Relaxed structures: F-43m BeTe(110) on P63/mmc BN(0001)

4 cells of BeTe(110) on 16 of BN(0001), with [1-12] along [5-4-10]; the film is strained by +0.8% and −4.5% in the plane and +1.1% along its normal. The learned potential PET-MAD placed the film on the substrate, for up to three pairs of terminations. DFT then relaxed up to 6 Å on each side of the interface, with the rest of the substrate held and the rest of the film rigid, and the same atoms of each slab alone.

The interface (96 B, 40 Be, 96 N and 40 Te atoms), relaxed in r2SCAN+rVV10:
272
Lattice="-1.2511 6.5011 0 -12.5114 -4.3341 0 0 0 51.84" pbc="T T F"
N -11.244 -3.611 6.631
B -12.495 -2.889 6.631
B -9.992 -2.889 6.631
N -12.495 -1.444 6.631
N -9.993 -1.444 6.631
N -7.49 -1.444 6.631
N -4.988 -1.444 6.631
B -11.244 -0.722 6.631
B -8.741 -0.722 6.631
B -6.239 -0.722 6.631
B -3.737 -0.722 6.631
N -11.244 0.723 6.631
N -8.742 0.723 6.631
N -6.239 0.723 6.631
N -3.737 0.723 6.631
N -1.235 0.723 6.631
B -12.495 1.445 6.631
B -9.992 1.445 6.631
B -7.49 1.445 6.631
B -4.988 1.445 6.631
B -2.486 1.445 6.631
N -9.993 2.89 6.631
N -7.49 2.89 6.631
N -4.988 2.89 6.631
N -2.486 2.89 6.631
B -8.741 3.612 6.631
B -6.239 3.612 6.631
B -3.737 3.612 6.631
B -1.234 3.612 6.631
N -3.737 5.057 6.631
N -1.235 5.057 6.631
B -2.486 5.779 6.631
B -11.27 -3.621 9.954
N -12.521 -2.898 9.954
N -10.019 -2.898 9.954
B -12.521 -1.454 9.954
B -10.019 -1.454 9.954
B -7.516 -1.454 9.954
B -5.014 -1.454 9.954
N -11.27 -0.731 9.954
N -8.768 -0.731 9.954
N -6.266 -0.731 9.954
N -3.763 -0.731 9.954
B -11.27 0.713 9.954
B -8.768 0.713 9.954
B -6.265 0.713 9.954
B -3.763 0.713 9.954
B -1.261 0.713 9.954
N -12.521 1.436 9.954
N -10.019 1.436 9.954
N -7.517 1.436 9.954
N -5.014 1.436 9.954
N -2.512 1.436 9.954
B -10.019 2.88 9.954
B -7.516 2.88 9.954
B -5.014 2.88 9.954
B -2.512 2.88 9.954
N -8.768 3.603 9.954
N -6.265 3.603 9.954
N -3.763 3.603 9.954
N -1.261 3.603 9.954
B -3.763 5.047 9.954
B -1.261 5.047 9.954
N -2.512 5.77 9.954
N -11.26 -3.612 13.323
B -12.511 -2.889 13.323
B -10.009 -2.889 13.323
N -12.511 -1.445 13.323
N -10.009 -1.445 13.323
N -7.507 -1.445 13.323
N -5.005 -1.445 13.323
B -11.26 -0.722 13.323
B -8.758 -0.722 13.323
B -6.256 -0.722 13.323
B -3.753 -0.722 13.323
N -11.26 0.722 13.323
N -8.758 0.722 13.323
N -6.256 0.722 13.323
N -3.753 0.722 13.323
N -1.251 0.722 13.323
B -12.511 1.445 13.323
B -10.009 1.445 13.323
B -7.507 1.445 13.323
B -5.005 1.445 13.323
B -2.502 1.445 13.323
N -10.009 2.889 13.323
N -7.507 2.889 13.323
N -5.005 2.889 13.323
N -2.502 2.889 13.323
B -8.758 3.612 13.323
B -6.256 3.612 13.323
B -3.753 3.612 13.323
B -1.251 3.612 13.323
N -3.753 5.056 13.323
N -1.251 5.056 13.323
B -2.502 5.779 13.323
B -11.26 -3.612 16.558
N -12.511 -2.889 16.558
N -10.009 -2.889 16.558
B -12.511 -1.445 16.558
B -10.009 -1.445 16.558
B -7.507 -1.445 16.558
B -5.005 -1.445 16.558
N -11.26 -0.722 16.558
N -8.758 -0.722 16.558
N -6.256 -0.722 16.558
N -3.753 -0.722 16.558
B -11.26 0.722 16.558
B -8.758 0.722 16.558
B -6.256 0.722 16.558
B -3.753 0.722 16.558
B -1.251 0.722 16.558
N -12.511 1.445 16.558
N -10.009 1.445 16.558
N -7.507 1.445 16.558
N -5.005 1.445 16.558
N -2.502 1.445 16.558
B -10.009 2.889 16.558
B -7.507 2.889 16.558
B -5.005 2.889 16.558
B -2.502 2.889 16.558
N -8.758 3.612 16.558
N -6.256 3.612 16.558
N -3.753 3.612 16.558
N -1.251 3.612 16.558
B -3.753 5.056 16.558
B -1.251 5.056 16.558
N -2.502 5.779 16.558
N -11.26 -3.604 19.903
B -12.511 -2.882 19.903
B -10.009 -2.881 19.903
N -12.51 -1.437 19.904
N -10.009 -1.437 19.902
N -7.507 -1.436 19.903
N -5.003 -1.436 19.905
B -11.26 -0.714 19.903
B -8.758 -0.714 19.903
B -6.255 -0.715 19.903
B -3.752 -0.714 19.904
N -11.26 0.731 19.904
N -8.757 0.731 19.903
N -6.255 0.73 19.903
N -3.753 0.731 19.904
N -1.25 0.73 19.904
B -12.512 1.452 19.903
B -10.008 1.452 19.903
B -7.506 1.453 19.903
B -5.005 1.453 19.904
B -2.502 1.452 19.903
N -10.008 2.897 19.903
N -7.507 2.898 19.904
N -5.005 2.898 19.903
N -2.502 2.897 19.904
B -8.758 3.62 19.903
B -6.256 3.62 19.904
B -3.753 3.619 19.904
B -1.25 3.619 19.904
N -3.753 5.063 19.904
N -1.252 5.063 19.904
B -2.502 5.786 19.904
B -11.273 -3.6 23.226
N -12.525 -2.878 23.238
N -10.022 -2.878 23.213
B -12.525 -1.434 23.231
B -10.022 -1.434 23.219
B -7.521 -1.432 23.218
B -5.018 -1.434 23.238
N -11.274 -0.711 23.243
N -8.772 -0.711 23.201
N -6.268 -0.711 23.226
N -3.768 -0.71 23.246
B -11.275 0.734 23.23
B -8.771 0.732 23.228
B -6.269 0.734 23.217
B -3.767 0.735 23.223
B -1.264 0.733 23.237
N -12.526 1.456 23.22
N -10.023 1.455 23.238
N -7.52 1.456 23.241
N -5.018 1.456 23.188
N -2.515 1.457 23.245
B -10.023 2.9 23.224
B -7.521 2.901 23.239
B -5.018 2.9 23.223
B -2.517 2.902 23.229
N -8.772 3.623 23.23
N -6.269 3.622 23.246
N -3.768 3.624 23.231
N -1.264 3.622 23.215
B -3.767 5.069 23.24
B -1.265 5.067 23.22
N -2.516 5.79 23.23
Te -11.779 2.487 26.749
Te -2.083 4.116 26.745
Te -7.713 -1.303 26.753
Te -4.906 1.416 26.753
Be -5.506 -0.755 27.383
Be -12.382 0.317 27.374
Be -2.691 1.947 27.373
Be -9.571 3.031 27.382
Be -11.472 -3.219 28.869
Te -11.073 -0.864 28.949
Be -8.655 -0.508 28.873
Te -1.381 0.762 28.945
Be -5.841 2.205 28.878
Be -3.025 4.907 28.869
Te -8.26 1.847 28.952
Te -5.446 4.561 28.951
Te -7.65 -1.396 30.935
Te -4.831 1.316 30.935
Te -11.718 2.398 30.932
Te -2.018 4.025 30.933
Be -5.234 -1.036 30.966
Be -12.112 0.044 30.963
Be -2.414 1.672 30.962
Be -9.301 2.753 30.965
Be -11.481 -3.207 32.961
Te -11.081 -0.859 32.96
Be -8.666 -0.498 32.961
Te -1.385 0.767 32.96
Te -8.266 1.85 32.96
Be -5.851 2.211 32.961
Te -5.451 4.559 32.96
Be -3.036 4.92 32.961
Te -7.641 -1.4 34.978
Be -5.225 -1.039 34.979
Be -12.107 0.044 34.979
Te -4.826 1.308 34.978
Be -2.41 1.669 34.979
Te -11.707 2.392 34.978
Be -9.292 2.753 34.979
Te -2.01 4.017 34.978
Be -11.481 -3.207 36.997
Te -11.081 -0.859 36.996
Be -8.666 -0.498 36.997
Te -1.385 0.767 36.996
Te -8.266 1.85 36.996
Be -5.851 2.211 36.997
Te -5.451 4.559 36.996
Be -3.036 4.92 36.997
Te -7.641 -1.4 39.014
Be -5.225 -1.039 39.015
Be -12.107 0.044 39.015
Te -4.826 1.308 39.014
Be -2.41 1.669 39.015
Te -11.707 2.392 39.014
Be -9.292 2.753 39.015
Te -2.01 4.017 39.014
Be -11.494 -3.201 41.001
Te -11.094 -0.85 41.033
Be -8.679 -0.492 41.001
Te -1.398 0.775 41.033
Te -8.279 1.858 41.033
Be -5.864 2.217 41.001
Te -5.464 4.567 41.033
Be -3.049 4.926 41.001
Te -7.646 -1.397 43.007
Te -4.831 1.312 43.007
Te -11.712 2.396 43.007
Te -2.016 4.021 43.007
Be -5.221 -1.049 43.107
Be -12.103 0.034 43.107
Be -2.406 1.659 43.107
Be -9.288 2.743 43.107
Be -11.782 -2.897 44.562
Be -8.967 -0.189 44.562
Be -6.152 2.52 44.562
Be -3.337 5.229 44.562
Te -11.16 -0.748 45.226
Te -1.464 0.877 45.226
Te -8.345 1.961 45.226
Te -5.53 4.67 45.226

The strained slab of F-43m BeTe(110) alone (40 Be and 40 Te atoms), relaxed in r2SCAN+rVV10:
80
Lattice="-1.2511 6.5011 0 -12.5114 -4.3341 0 0 0 32" pbc="T T F"
Te -7.715 -1.29 6.762
Te -4.902 1.418 6.763
Te -11.782 2.499 6.762
Te -2.085 4.123 6.763
Be -5.523 -0.732 7.426
Be -12.405 0.35 7.425
Be -2.709 1.973 7.429
Be -9.589 3.06 7.429
Be -11.473 -3.216 8.88
Be -8.659 -0.507 8.88
Be -5.845 2.204 8.88
Be -3.028 4.911 8.881
Te -11.082 -0.855 8.976
Te -1.384 0.77 8.979
Te -8.267 1.854 8.977
Te -5.452 4.565 8.977
Te -7.648 -1.393 10.953
Be -5.235 -1.035 10.985
Be -12.116 0.047 10.984
Te -4.833 1.318 10.952
Be -2.42 1.673 10.985
Te -11.713 2.398 10.952
Be -9.3 2.757 10.984
Te -2.018 4.024 10.953
Be -11.479 -3.206 12.973
Te -11.079 -0.858 12.973
Be -8.664 -0.497 12.973
Te -1.382 0.767 12.973
Te -8.264 1.85 12.973
Be -5.849 2.211 12.973
Te -5.449 4.559 12.973
Be -3.034 4.92 12.973
Te -7.638 -1.4 14.991
Be -5.223 -1.039 14.992
Be -12.104 0.044 14.992
Te -4.823 1.309 14.991
Be -2.408 1.67 14.992
Te -11.704 2.392 14.991
Be -9.289 2.753 14.992
Te -2.008 4.018 14.991
Be -11.479 -3.206 17.01
Te -11.079 -0.858 17.009
Be -8.664 -0.497 17.01
Te -1.382 0.767 17.009
Te -8.264 1.85 17.009
Be -5.849 2.211 17.01
Te -5.449 4.559 17.009
Be -3.034 4.92 17.01
Te -7.638 -1.4 19.027
Be -5.223 -1.039 19.028
Be -12.104 0.044 19.028
Te -4.823 1.309 19.027
Be -2.408 1.67 19.028
Te -11.704 2.392 19.027
Be -9.289 2.753 19.028
Te -2.008 4.018 19.027
Be -11.492 -3.2 21.014
Te -11.092 -0.85 21.046
Be -8.677 -0.491 21.014
Te -1.395 0.775 21.046
Te -8.277 1.859 21.046
Be -5.862 2.217 21.014
Te -5.461 4.568 21.046
Be -3.047 4.926 21.014
Te -7.643 -1.396 23.02
Te -4.828 1.312 23.02
Te -11.71 2.396 23.02
Te -2.013 4.021 23.02
Be -5.219 -1.049 23.119
Be -12.1 0.034 23.119
Be -2.404 1.66 23.119
Be -9.285 2.743 23.119
Be -11.78 -2.897 24.574
Be -8.964 -0.188 24.574
Be -6.149 2.521 24.574
Be -3.334 5.229 24.574
Te -11.158 -0.748 25.238
Te -1.462 0.877 25.238
Te -8.343 1.961 25.238
Te -5.528 4.67 25.238
